Relaxed surfaces of PtGaCu2 (P4/mmm)

Miller indices refer to the conventional cell with roughly a = 3.7 Å, c = 3.9 Å. A slab's termination, or an adsorbate's site, needn't be the most stable one. Unless it was free, the lattice is the bulk crystal's, which may come from another functional.

A (111) slab (14 Cu, 7 Ga and 7 Pt atoms), relaxed in r2SCAN+rVV10:
28
Lattice="5.218 0 0 2.609 4.6207 0 0 0 27.14" pbc="T T F"
Ga 5.218 4.588 6.945
Cu 1.319 2.244 7.121
Cu 3.899 2.244 7.121
Pt 2.609 4.565 7.203
Cu 1.321 0.841 9.277
Cu 3.897 0.841 9.277
Ga 2.609 3.136 9.264
Pt 5.218 3.148 9.267
Pt 2.609 1.683 11.435
Ga 5.218 1.679 11.406
Cu 3.91 3.992 11.411
Cu 6.526 3.992 11.411
Ga 2.609 0.201 13.57
Pt 5.218 0.201 13.57
Cu 3.914 2.512 13.57
Cu 6.523 2.512 13.57
Cu 1.301 1.031 15.729
Cu 3.917 1.031 15.729
Ga 2.609 3.344 15.734
Pt 5.218 3.34 15.705
Pt 2.609 1.875 17.873
Ga 5.218 1.888 17.876
Cu 3.93 4.182 17.863
Cu 6.506 4.182 17.863
Pt 5.218 0.458 19.937
Cu 3.928 2.78 20.019
Cu 6.508 2.78 20.019
Ga 2.609 0.435 20.194

A (221) slab (36 Cu, 18 Ga and 18 Pt atoms), relaxed in r2SCAN+rVV10:
72
Lattice="5.218 0 0 0 16.1224 0 0 0 25.3287" pbc="T T F"
Ga 2.609 15.914 7.141
Pt 0 15.968 7.303
Cu 1.294 13.778 7.801
Cu 3.924 13.778 7.801
Cu 1.334 5.633 7.928
Cu 3.884 5.633 7.928
Ga 2.609 3.503 8.202
Ga 0 11.599 8.159
Pt 0 3.483 8.476
Pt 2.609 11.645 8.454
Cu 1.358 1.342 8.916
Cu 3.86 1.342 8.916
Cu 1.292 9.435 8.911
Cu 3.926 9.435 8.911
Ga 2.609 7.315 9.248
Pt 0 7.213 9.501
Ga 0 15.272 9.645
Pt 2.609 15.233 9.717
Cu 1.282 13.052 10.243
Cu 3.936 13.052 10.243
Cu 1.293 4.956 10.259
Cu 3.925 4.956 10.259
Pt 2.609 2.748 10.815
Pt 0 10.843 10.79
Ga 2.609 10.799 10.796
Ga 0 2.71 10.871
Cu 1.308 8.592 11.346
Cu 3.91 8.592 11.346
Cu 1.301 0.55 11.477
Cu 3.917 0.55 11.477
Pt 2.609 6.407 11.946
Ga 0 6.392 11.998
Ga 2.609 14.436 12.144
Pt 0 14.455 12.097
Cu 1.305 4.146 12.664
Cu 3.914 4.146 12.664
Cu 1.305 12.207 12.664
Cu 3.914 12.207 12.664
Ga 0 9.978 13.184
Pt 2.609 9.96 13.231
Ga 2.609 1.9 13.33
Pt 0 1.885 13.382
Cu 1.308 7.742 13.852
Cu 3.91 7.742 13.852
Cu 1.301 15.822 13.983
Cu 3.917 15.822 13.983
Pt 0 5.544 14.514
Ga 2.609 5.582 14.458
Ga 0 13.615 14.533
Pt 2.609 13.571 14.539
Cu 1.316 3.336 15.07
Cu 3.903 3.336 15.07
Cu 1.327 11.362 15.085
Cu 3.891 11.362 15.085
Pt 0 9.181 15.612
Ga 2.609 9.143 15.683
Pt 2.609 1.079 15.828
Ga 0 0.977 16.08
Cu 1.251 6.949 16.413
Cu 3.967 6.949 16.413
Cu 1.317 14.979 16.418
Cu 3.901 14.979 16.418
Pt 2.609 4.809 16.852
Pt 0 12.769 16.875
Ga 0 4.789 17.127
Ga 2.609 12.816 17.17
Cu 1.275 2.659 17.401
Cu 3.943 2.659 17.401
Cu 1.315 10.636 17.528
Cu 3.903 10.636 17.528
Pt 2.609 8.447 18.026
Ga 0 8.5 18.188

A (212) slab (36 Cu, 18 Ga and 18 Pt atoms), relaxed in r2SCAN+rVV10:
72
Lattice="5.3064 0 0 0.1753 15.6828 0 0 0 25.4499" pbc="T T F"
Ga 4.146 14.613 7.227
Cu 1.38 14.528 7.299
Cu 5.298 0.969 7.785
Cu 2.669 8.873 7.765
Pt 2.627 0.944 7.91
Pt 5.37 8.92 7.903
Ga 1.37 3.129 8.164
Ga 4.111 10.999 8.181
Cu 4.015 3.06 8.398
Cu 1.483 10.995 8.359
Cu 2.736 5.15 8.928
Cu 0.216 13.07 8.934
Pt 2.911 13.097 8.884
Pt 0.112 5.163 9.012
Ga 4.089 7.29 9.23
Cu 1.491 7.37 9.433
Ga 1.615 15.266 9.691
Cu 4.264 15.291 9.718
Pt 0.172 1.767 10.296
Cu 2.814 1.803 10.308
Pt 2.923 9.539 10.251
Cu 0.262 9.624 10.293
Ga 1.647 11.785 10.806
Cu 4.263 11.783 10.811
Cu 1.542 3.976 10.862
Ga 4.188 3.981 10.853
Cu 0.255 6.229 11.416
Pt 2.92 6.221 11.381
Pt 0.338 13.955 11.506
Cu 2.988 13.961 11.488
Ga 1.636 8.351 12.093
Cu 4.289 8.351 12.093
Cu 1.552 0.457 12.163
Ga 4.194 0.464 12.181
Cu 0.263 2.69 12.725
Pt 2.916 2.69 12.725
Pt 0.351 10.532 12.725
Cu 3.004 10.532 12.725
Ga 1.638 4.916 13.269
Cu 4.28 4.924 13.287
Cu 1.719 12.713 13.357
Ga 4.372 12.712 13.356
Pt 0.364 7.108 13.944
Cu 3.02 7.102 13.962
Cu 0.446 14.835 14.034
Pt 3.087 14.843 14.068
Ga 1.645 1.399 14.597
Cu 4.29 1.405 14.588
Cu 1.744 9.28 14.639
Ga 4.36 9.279 14.643
Cu 3.018 3.577 15.142
Pt 0.354 3.613 15.154
Cu 0.439 11.439 15.157
Pt 3.084 11.525 15.199
Cu 1.744 5.772 15.732
Ga 4.393 5.798 15.759
Cu 4.517 13.693 16.017
Ga 1.918 13.773 16.22
Pt 0.414 0.218 16.438
Cu 3.097 0.231 16.522
Cu 0.485 7.993 16.516
Pt 3.096 7.967 16.566
Cu 1.817 2.32 17.052
Cu 4.525 10.068 17.091
Ga 4.462 2.251 17.286
Ga 1.896 10.065 17.268
Pt 3.205 4.436 17.54
Pt 0.637 12.144 17.547
Cu 0.534 4.412 17.665
Cu 3.339 12.19 17.685
Ga 1.862 6.45 18.223
Cu 4.627 6.536 18.151

A (110) slab (24 Cu, 12 Ga and 12 Pt atoms), relaxed in r2SCAN+rVV10:
48
Lattice="5.218 0 0 0 7.6273 0 0 0 29.8741" pbc="T T F"
Ga 2.609 0 7.201
Pt 0 0 7.336
Cu 1.325 1.922 8.446
Cu 3.893 1.922 8.446
Cu 1.325 5.705 8.446
Cu 3.893 5.705 8.446
Ga 0 3.814 9.437
Pt 2.609 3.814 9.674
Ga 0 0 9.759
Pt 2.609 0 9.878
Cu 1.285 1.937 11.027
Cu 3.933 1.937 11.027
Cu 1.285 5.69 11.027
Cu 3.933 5.69 11.027
Pt 0 0 12.332
Pt 0 3.814 12.319
Ga 2.609 3.814 12.273
Ga 2.609 0 12.394
Cu 1.301 1.905 13.632
Cu 3.917 1.905 13.632
Cu 1.301 5.722 13.632
Cu 3.917 5.722 13.632
Ga 0 0 14.945
Ga 0 3.814 14.929
Pt 2.609 3.814 14.904
Pt 2.609 0 14.97
Cu 1.301 1.909 16.242
Cu 3.917 1.909 16.242
Cu 1.301 5.719 16.242
Cu 3.917 5.719 16.242
Pt 0 3.814 17.542
Ga 2.609 3.814 17.48
Pt 0 0 17.555
Ga 2.609 0 17.601
Cu 1.285 1.877 18.847
Cu 3.933 1.877 18.847
Cu 1.285 5.751 18.847
Cu 3.933 5.751 18.847
Pt 2.609 3.814 19.996
Ga 0 3.814 20.115
Pt 2.609 0 20.2
Ga 0 0 20.437
Cu 1.325 1.891 21.428
Cu 3.893 1.891 21.428
Cu 1.325 5.736 21.428
Cu 3.893 5.736 21.428
Pt 0 3.814 22.538
Ga 2.609 3.814 22.673
